Relaxed point defects in NaBi3Se5 (C2/m)

Each is one defect in a periodic cell, named by the atoms that it adds and removes. Nearby atoms may have rearranged, and its site needn't be the most stable one. Unless it was free, the lattice is the bulk crystal's, which may come from another functional.

Na in place of one Se atom (Bi30Na11Se49, charge +2, atomic moments summing to 0.6 μB), relaxed in r2SCAN+rVV10:
90
Lattice="7.001 -10.4092 0.0212 7.001 10.4092 0.0212 -1.7058 0 17.3808" pbc="T T T"
Na 7.01 -6.313 0.045
Na 7.009 6.313 0.045
Na 0.019 0.001 0.082
Na 7.211 -2.45 0.255
Na 7.211 2.443 0.265
Se 2.138 -1.997 0.569
Se 8.895 -0.003 0.604
Se 2.141 1.995 0.56
Se 9.139 -4.314 0.674
Se 9.134 4.315 0.678
Bi 4.136 -0.002 1.228
Bi 3.831 4.073 1.948
Bi 3.829 -4.073 1.954
Bi 10.715 -2.121 1.992
Bi 10.717 2.122 1.992
Se 5.652 -6.255 2.491
Se 5.693 -2.004 2.504
Se 12.596 0 2.527
Se 5.686 1.998 2.509
Se 5.651 6.254 2.491
Se 1.627 -2.093 4.232
Se 1.625 2.079 4.233
Se 8.646 -4.166 4.274
Se 8.668 -0.008 4.3
Se 8.645 4.152 4.273
Bi 6.788 -6.269 5.029
Bi -0.245 -0.001 4.984
Bi 6.789 6.267 5.026
Bi 6.796 -2.053 5.076
Bi 6.794 2.05 5.078
Se 4.815 -4.147 5.961
Se 11.848 -2.091 6.039
Se 11.849 2.084 6.042
Se 4.815 4.137 5.96
Se 4.888 -0.003 6.111
Bi 9.912 -4.179 6.797
Bi 2.907 -2.093 6.771
Bi 9.932 -0.005 6.843
Bi 2.908 2.086 6.769
Bi 9.912 4.172 6.797
Se 8.117 -6.246 7.816
Se 8.113 -2.082 7.799
Se 1.092 0 7.814
Se 8.115 2.083 7.801
Se 8.116 6.249 7.814
Na 6.113 -8.327 8.73
Na 6.098 -4.165 8.669
Na 6.098 4.162 8.668
Na 6.112 8.325 8.727
Na 6.137 -0.001 8.784
Se 4.122 -6.246 9.647
Se 4.11 -2.087 9.645
Se 4.111 2.079 9.646
Se 4.123 6.239 9.65
Se 11.113 -0.004 9.674
Bi 2.294 0 10.522
Bi 2.311 -4.163 10.617
Bi 2.31 4.163 10.618
Bi 9.311 -2.075 10.66
Bi 9.31 2.076 10.661
Se 7.353 -4.163 11.379
Se 0.38 -2.081 11.427
Se 0.382 2.081 11.43
Se 7.352 4.163 11.38
Se 7.396 0.002 11.483
Bi 5.438 -6.266 12.345
Bi 5.438 6.262 12.346
Bi 5.454 -2.119 12.416
Bi 12.439 -0.002 12.439
Bi 5.454 2.115 12.417
Se 3.584 -4.178 13.176
Se 10.577 -2.086 13.206
Se 3.568 0.004 13.155
Se 10.578 2.094 13.207
Se 3.585 4.188 13.177
Se 6.615 -6.211 14.933
Se -0.449 0.001 14.936
Se 6.617 6.221 14.935
Se 6.579 -2.138 14.989
Se 6.571 2.138 14.994
Bi 1.376 -2.191 15.396
Bi 1.372 2.197 15.385
Bi 8.653 -4.166 15.635
Bi 8.493 0.004 15.59
Bi 8.644 4.168 15.638
Na 4.806 -0.002 15.676
Se 3.273 -4.115 16.823
Se 3.279 4.114 16.819
Se 10.204 -2.046 16.903
Se 10.204 2.05 16.902

Na in place of one Se atom (Bi30Na11Se49, charge -2, atomic moments summing to 0.6 μB), relaxed in r2SCAN+rVV10:
90
Lattice="7.001 -10.4092 0.0212 7.001 10.4092 0.0212 -1.7058 0 17.3808" pbc="T T T"
Na 7.057 -2.206 0.044
Na 7.057 2.207 0.043
Na 13.923 0 0.065
Se 9.045 -4.224 0.55
Se 8.987 0 0.483
Se 1.979 -2.08 0.606
Se 1.978 2.079 0.606
Se 9.041 4.223 0.551
Bi 10.728 -2.056 1.849
Bi 3.721 -4.165 1.866
Bi 10.728 2.057 1.851
Bi 3.727 4.163 1.866
Bi 3.648 -0.003 1.967
Se 5.613 -6.272 2.447
Se 5.618 6.272 2.443
Se 5.625 -2.061 2.453
Se 12.574 0.001 2.512
Se 5.626 2.057 2.452
Se 8.665 -4.168 4.213
Se 1.681 -2.072 4.235
Se 8.669 -0.007 4.221
Se 1.678 2.06 4.232
Se 8.668 4.156 4.215
Bi 6.795 -6.246 4.976
Bi 6.785 -2.087 4.978
Bi 6.785 2.088 4.977
Bi 6.799 6.249 4.972
Bi -0.123 -0.001 5.057
Se 4.889 4.178 5.947
Se 4.887 -4.182 5.951
Se 11.89 -2.091 6.036
Se 4.885 -0.001 5.97
Se 11.894 2.085 6.041
Bi 9.951 -4.166 6.801
Bi 9.938 -0.004 6.792
Bi 9.952 4.156 6.803
Bi 2.95 -2.069 6.892
Bi 2.947 2.063 6.879
Se 8.119 -6.254 7.731
Se 8.139 -2.083 7.741
Se 1.142 0.002 7.73
Se 8.138 2.083 7.743
Se 8.12 6.256 7.734
Na 6.152 -8.363 8.723
Na 6.102 -4.161 8.697
Na 6.078 -0.002 8.718
Na 6.105 4.167 8.699
Na 6.147 8.362 8.713
Se 4.185 -2.108 9.525
Se 4.188 2.119 9.52
Se 4.131 -6.252 9.561
Se 11.121 -0.001 9.609
Se 4.13 6.251 9.56
Bi 2.343 -4.126 10.571
Bi 2.341 4.136 10.572
Bi 9.292 -2.083 10.652
Bi 9.29 2.091 10.652
Se 7.459 -4.232 11.34
Se 0.34 -2.092 11.344
Se 7.466 4.243 11.342
Se 7.411 0.004 11.377
Se 0.353 2.089 11.364
Bi 5.247 -2.085 12.245
Bi 5.235 2.071 12.222
Bi 5.573 -6.319 12.285
Bi 12.506 0 12.341
Bi 5.575 6.314 12.282
Bi 2.975 -0.001 12.707
Se 3.534 -4.157 13.117
Se 10.612 -2.082 13.142
Se 10.609 2.091 13.144
Se 3.529 4.161 13.111
Se 6.662 -2.168 14.814
Se 6.66 2.166 14.809
Se 6.568 -6.238 14.896
Se -0.484 -0.002 14.913
Se 6.574 6.24 14.891
Na 5.048 0 15.038
Bi 8.56 0.007 15.442
Bi 8.564 -4.224 15.491
Bi 1.424 -2.086 15.497
Bi 1.413 2.089 15.493
Bi 8.555 4.221 15.49
Se 3.221 -4.132 16.788
Se 10.217 -2.09 16.775
Se 10.218 2.091 16.777
Se 3.222 4.129 16.785
Se 3.121 0.002 16.871
Na 5.254 -6.248 17.375
Na 5.251 6.248 17.365

Na in place of one Bi atom (Bi29Na11Se50, charge -2), relaxed in r2SCAN+rVV10:
90
Lattice="7.001 -10.4092 0.0212 7.001 10.4092 0.0212 -1.7058 0 17.3808" pbc="T T T"
Se 9.061 -4.175 0.576
Se 2.065 -2.08 0.557
Se 9.048 -0.001 0.585
Se 2.065 2.076 0.555
Se 9.061 4.171 0.577
Bi 3.758 -4.161 1.848
Bi 3.76 4.159 1.846
Bi 10.781 -2.07 1.87
Bi 3.748 0.001 1.858
Bi 10.78 2.069 1.87
Se 5.675 -6.249 2.466
Se 5.676 -2.08 2.475
Se 12.674 -0.001 2.493
Se 5.678 2.079 2.472
Se 5.675 6.247 2.466
Se 8.672 -4.17 4.262
Se 1.684 -2.092 4.257
Se 8.662 -0.009 4.267
Se 1.683 2.075 4.255
Se 8.672 4.152 4.263
Bi 6.806 -6.258 5.005
Bi 6.782 -2.089 5.01
Bi -0.143 -0.003 5.017
Bi 6.781 2.081 5.009
Bi 6.809 6.253 5.004
Se 4.877 -4.179 6.014
Se 11.873 -2.089 6.044
Se 4.88 -0.004 6.037
Se 11.876 2.079 6.047
Se 4.875 4.168 6.01
Bi 9.941 -4.169 6.829
Bi 9.934 -0.004 6.833
Bi 9.942 4.158 6.831
Bi 2.945 -2.082 6.897
Bi 2.945 2.074 6.891
Se 8.118 -6.241 7.797
Se 8.134 -2.077 7.8
Se 1.126 0 7.76
Se 8.132 2.077 7.8
Se 8.121 6.241 7.796
Na 6.134 -8.333 8.732
Na 6.136 8.331 8.727
Na 6.111 -4.125 8.761
Na 6.088 -0.001 8.762
Na 6.11 4.124 8.757
Se 4.141 -6.243 9.622
Se 4.157 -2.117 9.603
Se 11.14 -0.006 9.642
Se 4.157 2.112 9.604
Se 4.145 6.235 9.622
Bi 2.369 -4.108 10.639
Na 2.336 -0.001 10.598
Bi 2.372 4.111 10.636
Bi 9.34 -2.097 10.668
Bi 9.34 2.099 10.664
Se 7.443 -4.172 11.444
Se 0.35 -2.114 11.383
Se 7.433 -0.001 11.42
Se 0.349 2.112 11.39
Se 7.44 4.175 11.436
Bi 5.57 -6.287 12.377
Bi 5.393 -2.026 12.411
Bi 12.538 0.003 12.423
Bi 5.388 2.025 12.405
Bi 5.569 6.287 12.371
Se 3.588 -4.103 13.179
Se 10.631 -2.081 13.186
Se 3.648 0.004 13.217
Se 10.628 2.089 13.186
Se 3.588 4.109 13.174
Se 6.646 -6.266 14.929
Se 6.635 -2.103 14.926
Se -0.346 -0.002 14.905
Se 6.636 2.105 14.922
Se 6.644 6.264 14.926
Bi 8.542 -4.156 15.493
Bi 1.586 -2.088 15.48
Bi 8.517 0.001 15.5
Bi 1.586 2.081 15.477
Bi 8.54 4.157 15.493
Se 3.273 -4.156 16.795
Se 10.26 -2.084 16.799
Se 3.27 -0.001 16.807
Se 10.259 2.084 16.799
Se 3.274 4.156 16.792
Na 5.303 -6.252 17.385
Na 5.308 -2.085 17.391
Na -1.705 0 17.362
Na 5.309 2.083 17.386
Na 5.303 6.251 17.385

Bi in place of one Na atom (Bi61Na19Se100, charge +2), relaxed in r2SCAN+rVV10:
180
Lattice="-14.0019 -8.3274 -0.0424 -14.0019 12.4911 -0.0424 1.7058 -8.3274 -17.3808" pbc="T T T"
Na -19.299 -6.242 -17.434
Na -19.289 -2.08 -17.432
Se -17.256 -8.33 -16.858
Se -17.254 -4.165 -16.856
Se -3.211 -4.192 -16.851
Se -17.221 0.028 -16.89
Se -10.29 -14.579 -16.821
Se -10.247 -10.406 -16.824
Se -3.243 -8.334 -16.834
Se -10.246 -6.25 -16.849
Se -10.255 -2.092 -16.824
Se -10.295 2.087 -16.822
Bi -15.529 -10.394 -15.564
Bi -8.553 -8.301 -15.55
Bi -8.56 -4.189 -15.552
Bi -15.534 -2.087 -15.565
Bi -15.56 2.064 -15.583
Bi -8.512 -12.403 -15.474
Bi -15.569 -6.24 -15.548
Bi -1.559 -6.219 -15.542
Bi -22.468 -4.159 -15.528
Bi -8.524 -0.078 -15.474
Se -13.626 -12.49 -14.965
Se -13.631 -8.317 -14.973
Se -20.632 -6.266 -14.971
Se -6.619 -6.243 -14.954
Se -13.636 -4.163 -14.97
Se -20.627 -2.055 -14.97
Se -13.629 0.004 -14.963
Se -6.619 -10.402 -14.943
Se -6.631 -2.081 -14.944
Se -13.634 4.169 -14.884
Se -10.636 -10.413 -13.187
Se -17.644 -8.327 -13.224
Se -3.64 -8.339 -13.173
Se -10.642 -6.25 -13.191
Se -17.636 -4.163 -13.21
Se -3.647 -4.165 -13.178
Se -24.621 -2.077 -13.215
Se -10.64 -2.083 -13.191
Se -17.635 0 -13.209
Se -10.619 2.075 -13.177
Bi -12.51 -12.491 -12.444
Bi -12.512 -8.33 -12.449
Bi -19.507 -6.228 -12.446
Bi -5.51 -6.249 -12.425
Bi -12.514 -4.162 -12.448
Bi -19.496 -2.084 -12.443
Bi -5.504 -2.085 -12.399
Bi -12.511 0.007 -12.442
Bi -19.492 2.078 -12.437
Bi -12.417 4.162 -12.339
Se -14.432 -10.409 -11.438
Se -7.425 -8.33 -11.406
Se -0.416 -6.252 -11.385
Se -14.43 -6.248 -11.438
Se -21.423 -4.16 -11.447
Se -7.424 -4.166 -11.415
Se -14.423 -2.081 -11.425
Se -21.421 0.004 -11.439
Se -7.423 -0.003 -11.409
Se -14.415 2.088 -11.423
Bi -16.375 -8.329 -10.697
Bi -16.361 -4.161 -10.657
Bi -23.349 -2.061 -10.666
Bi -16.356 0.005 -10.651
Bi -16.359 4.163 -10.66
Bi -9.366 -10.404 -10.629
Bi -9.368 -6.252 -10.64
Bi -2.36 -4.175 -10.619
Bi -9.372 -2.089 -10.639
Bi -9.348 2.064 -10.624
Se -18.157 -6.246 -9.67
Se -18.153 -2.078 -9.661
Se -25.154 0.002 -9.674
Se -18.157 2.083 -9.666
Se -11.157 -8.325 -9.641
Se -4.153 -6.248 -9.623
Se -11.158 -4.166 -9.644
Se -4.159 -2.084 -9.636
Se -11.15 -0.001 -9.64
Se -11.147 4.165 -9.635
Na -20.147 -4.164 -8.75
Na -13.157 -10.412 -8.743
Na -6.147 -8.326 -8.712
Na -13.155 -6.242 -8.745
Na -6.155 -4.167 -8.724
Na -13.149 -2.081 -8.733
Na -20.144 0.004 -8.744
Na -6.151 0.001 -8.716
Na -13.144 2.08 -8.723
Na -13.142 6.249 -8.725
Se -15.152 -8.328 -7.833
Se -8.141 -6.246 -7.802
Se -15.148 -4.162 -7.828
Se -1.145 -4.165 -7.794
Se -22.139 -2.079 -7.831
Se -8.145 -2.085 -7.806
Se -15.141 0.004 -7.823
Se -22.146 2.085 -7.845
Se -8.142 2.083 -7.797
Se -15.141 4.162 -7.827
Bi -9.939 -8.326 -6.808
Bi -16.95 -6.226 -6.844
Bi -9.942 -4.167 -6.816
Bi -16.926 -2.074 -6.829
Bi -2.95 -2.101 -6.802
Bi -23.938 0.013 -6.849
Bi -9.937 -0.001 -6.81
Bi -16.931 2.089 -6.828
Bi -9.923 4.166 -6.771
Bi -16.933 6.241 -6.839
Se -18.876 -4.159 -6.058
Se -18.874 0.003 -6.052
Se -25.882 2.089 -6.082
Se -18.874 4.168 -6.062
Se -11.884 -6.25 -6.045
Se -4.878 -4.167 -6.029
Se -11.875 -2.082 -6.041
Se -4.875 -0.002 -6.02
Se -11.869 2.085 -6.03
Se -11.866 6.246 -6.03
Bi -13.882 -8.325 -5.129
Bi -20.794 -2.078 -5.07
Bi -6.807 -6.241 -5.031
Bi -13.787 -4.17 -5.025
Bi -6.802 -2.079 -5.025
Bi -13.785 -0.001 -5.019
Bi -20.789 2.086 -5.043
Bi -6.792 2.067 -5.021
Bi -13.786 4.168 -5.018
Bi -13.788 8.328 -5.024
Se -15.68 -6.238 -4.292
Se -8.663 -4.162 -4.259
Se -15.659 -2.079 -4.276
Se -1.677 -2.086 -4.253
Se -22.651 0.003 -4.29
Se -8.663 0 -4.257
Se -15.657 2.088 -4.276
Se -22.659 4.176 -4.295
Se -15.663 6.251 -4.281
Se -8.655 4.164 -4.244
Se -12.664 -8.33 -2.585
Se -12.669 -4.166 -2.505
Se -19.666 -2.08 -2.525
Se -5.671 -2.107 -2.498
Se -12.662 0.002 -2.497
Se -19.679 2.082 -2.514
Se -5.666 2.105 -2.497
Se -12.668 4.155 -2.495
Se -19.678 6.241 -2.525
Se -12.672 8.329 -2.503
Bi -17.774 -4.083 -1.995
Bi -17.786 8.242 -1.994
Bi -10.736 -6.225 -1.887
Bi -10.765 -2.074 -1.904
Bi -17.738 0.029 -1.916
Bi -3.83 -0.002 -1.942
Bi -24.738 2.058 -1.927
Bi -10.729 2.079 -1.919
Bi -17.745 4.14 -1.917
Bi -10.77 6.232 -1.904
Se -16.003 -6.248 -0.647
Se -9.076 -4.189 -0.579
Se -16.044 -2.07 -0.644
Se -23.087 0.031 -0.618
Se -9.044 0.003 -0.612
Se -16.052 2.089 -0.618
Se -23.054 4.172 -0.635
Se -9.041 4.169 -0.609
Se -16.051 6.245 -0.644
Se -16.007 10.417 -0.648
Na -21.002 -2.08 -0.066
Na -13.998 -4.106 -0.043
Na -7.008 -2.082 -0.036
Na -13.998 0.005 -0.045
Bi 0 0.001 -0.002
Na -6.999 2.079 -0.033
Na -14.006 4.16 -0.041
Na -14.006 8.271 -0.043

One Na vacancy (Bi60Na19Se100, charge -1), relaxed in r2SCAN+rVV10:
179
Lattice="-14.0019 -8.3274 -0.0424 -14.0019 12.4911 -0.0424 1.7058 -8.3274 -17.3808" pbc="T T T"
Na -5.296 -10.411 -17.396
Na -12.3 4.16 -17.42
Se -17.255 -8.332 -16.854
Se -17.256 -4.169 -16.855
Se -17.254 -0.007 -16.856
Se -10.257 -14.579 -16.829
Se -10.255 -10.413 -16.832
Se -3.253 -8.328 -16.802
Se -10.252 -6.25 -16.836
Se -3.252 -4.17 -16.801
Se -10.254 -2.087 -16.846
Se -10.255 2.078 -16.832
Bi -15.547 -10.417 -15.56
Bi -15.549 -6.247 -15.567
Bi -22.548 -4.167 -15.586
Bi -8.545 -4.157 -15.557
Bi -15.545 -2.079 -15.569
Bi -8.546 -0.009 -15.554
Bi -15.546 2.091 -15.565
Bi -8.546 -12.486 -15.542
Bi -8.541 -8.321 -15.543
Bi -1.527 -6.244 -15.49
Se -13.623 -12.482 -14.968
Se -13.629 -8.325 -14.964
Se -20.633 -6.248 -14.985
Se -13.629 -4.163 -14.962
Se -20.631 -2.079 -14.986
Se -13.629 0.003 -14.963
Se -13.625 4.157 -14.965
Se -6.63 -10.407 -14.938
Se -6.63 -6.24 -14.943
Se -6.627 -2.081 -14.943
Se -10.662 -10.429 -13.178
Se -17.645 -8.329 -13.207
Se -3.644 -8.339 -13.164
Se -10.646 -6.252 -13.189
Se -17.65 -4.171 -13.208
Se -3.643 -4.163 -13.162
Se -24.664 -2.085 -13.222
Se -10.644 -2.085 -13.19
Se -17.649 -0.001 -13.206
Se -10.66 2.093 -13.18
Bi -19.529 -6.25 -12.46
Bi -19.525 -2.081 -12.463
Bi -19.519 2.09 -12.455
Bi -12.537 -12.51 -12.423
Bi -12.512 -8.335 -12.444
Bi -5.509 -6.254 -12.422
Bi -12.515 -4.165 -12.442
Bi -5.512 -2.081 -12.417
Bi -12.508 0.007 -12.444
Bi -12.536 4.181 -12.42
Se -0.51 -6.25 -11.535
Se -14.43 -10.408 -11.422
Se -7.417 -8.316 -11.405
Se -14.43 -6.247 -11.423
Se -21.426 -4.166 -11.446
Se -7.427 -4.168 -11.395
Se -14.429 -2.085 -11.424
Se -21.43 -0.004 -11.447
Se -7.42 -0.012 -11.405
Se -14.428 2.076 -11.418
Bi -16.375 -8.339 -10.651
Bi -16.368 -4.167 -10.657
Bi -23.398 -2.085 -10.663
Bi -16.345 4.181 -10.654
Bi -9.393 -10.449 -10.616
Bi -9.363 -6.261 -10.637
Bi -2.347 -4.188 -10.613
Bi -9.362 -2.076 -10.637
Bi -16.374 0.004 -10.65
Bi -9.394 2.116 -10.616
Se -18.159 -6.246 -9.657
Se -18.161 -2.084 -9.657
Se -25.161 -0.004 -9.687
Se -18.158 2.08 -9.66
Se -11.163 -8.334 -9.635
Se -4.157 -6.249 -9.615
Se -11.154 -4.166 -9.639
Se -4.157 -2.085 -9.618
Se -11.161 0.004 -9.635
Se -11.161 4.165 -9.644
Na -20.154 -4.169 -8.752
Na -20.154 0.003 -8.758
Na -20.154 4.157 -8.753
Na -13.145 -10.448 -8.736
Na -13.151 -6.246 -8.733
Na -6.143 -4.164 -8.706
Na -13.148 -2.081 -8.733
Na -6.149 0.002 -8.715
Na -13.14 2.121 -8.73
Se -15.136 -8.334 -7.829
Se -8.14 -6.245 -7.807
Se -15.145 -4.163 -7.826
Se -1.136 -4.165 -7.779
Se -22.142 -2.082 -7.848
Se -8.138 -2.082 -7.807
Se -15.136 0.006 -7.83
Se -22.145 2.08 -7.846
Se -8.141 2.083 -7.805
Se -15.139 4.165 -7.821
Bi -23.956 -0.021 -6.853
Bi -9.926 -8.333 -6.812
Bi -16.936 -6.255 -6.827
Bi -9.931 -4.161 -6.808
Bi -16.936 -2.068 -6.827
Bi -2.904 -2.117 -6.807
Bi -9.923 0.009 -6.811
Bi -16.906 2.12 -6.849
Bi -9.953 4.187 -6.808
Bi -16.902 6.247 -6.845
Se -18.869 -4.162 -6.067
Se -18.883 -0.013 -6.063
Se -25.872 2.086 -6.085
Se -18.872 4.166 -6.062
Se -11.87 -6.244 -6.042
Se -4.872 -4.164 -6.016
Se -11.869 -2.082 -6.042
Se -4.879 0.01 -6.02
Se -11.868 2.079 -6.04
Se -11.802 6.247 -5.915
Bi -20.781 2.071 -5.051
Bi -13.79 -8.336 -5.02
Bi -6.775 -6.249 -5.003
Bi -13.783 -4.165 -5.023
Bi -20.789 -2.076 -5.043
Bi -6.769 -2.079 -5.002
Bi -13.787 0.006 -5.022
Bi -6.784 2.08 -5.007
Bi -13.763 4.181 -5.043
Bi -13.764 8.308 -5.043
Se -15.654 -6.244 -4.275
Se -8.649 -4.158 -4.257
Se -15.653 -2.078 -4.276
Se -22.655 0.008 -4.301
Se -8.653 0.001 -4.256
Se -15.637 2.099 -4.287
Se -22.652 4.161 -4.299
Se -8.655 4.162 -4.26
Se -15.638 6.247 -4.285
Se -1.638 -2.095 -4.243
Se -12.672 -8.331 -2.5
Se -12.67 -4.167 -2.502
Se -19.666 -2.088 -2.523
Se -5.666 -2.081 -2.477
Se -12.667 -0.002 -2.503
Se -19.671 2.077 -2.524
Se -5.669 2.079 -2.481
Se -12.674 4.154 -2.498
Se -19.668 6.241 -2.524
Se -12.675 8.331 -2.499
Bi -10.753 -6.25 -1.894
Bi -17.754 -4.171 -1.908
Bi -10.751 -2.082 -1.897
Bi -17.756 -0.006 -1.921
Bi -3.75 0.008 -1.867
Bi -24.757 2.072 -1.942
Bi -10.75 2.088 -1.905
Bi -17.755 4.156 -1.921
Bi -10.768 6.243 -1.929
Bi -17.751 8.329 -1.921
Se -23.047 0.001 -0.661
Se -23.046 4.168 -0.65
Se -16.045 -6.242 -0.617
Se -9.045 -4.16 -0.608
Se -16.045 -2.077 -0.629
Se -9.042 0.003 -0.61
Se -16.044 2.085 -0.632
Se -9.044 4.17 -0.621
Se -16.042 6.249 -0.635
Se -16.044 10.411 -0.633
Na -21.006 2.078 -0.064
Na -21.001 6.247 -0.066
Na -14.003 -4.165 -0.044
Na -14 0.002 -0.045
Na -7 2.085 -0.021
Na -14.003 4.162 -0.041
Na -7.001 6.244 -0.023
Na -14.001 8.328 -0.041
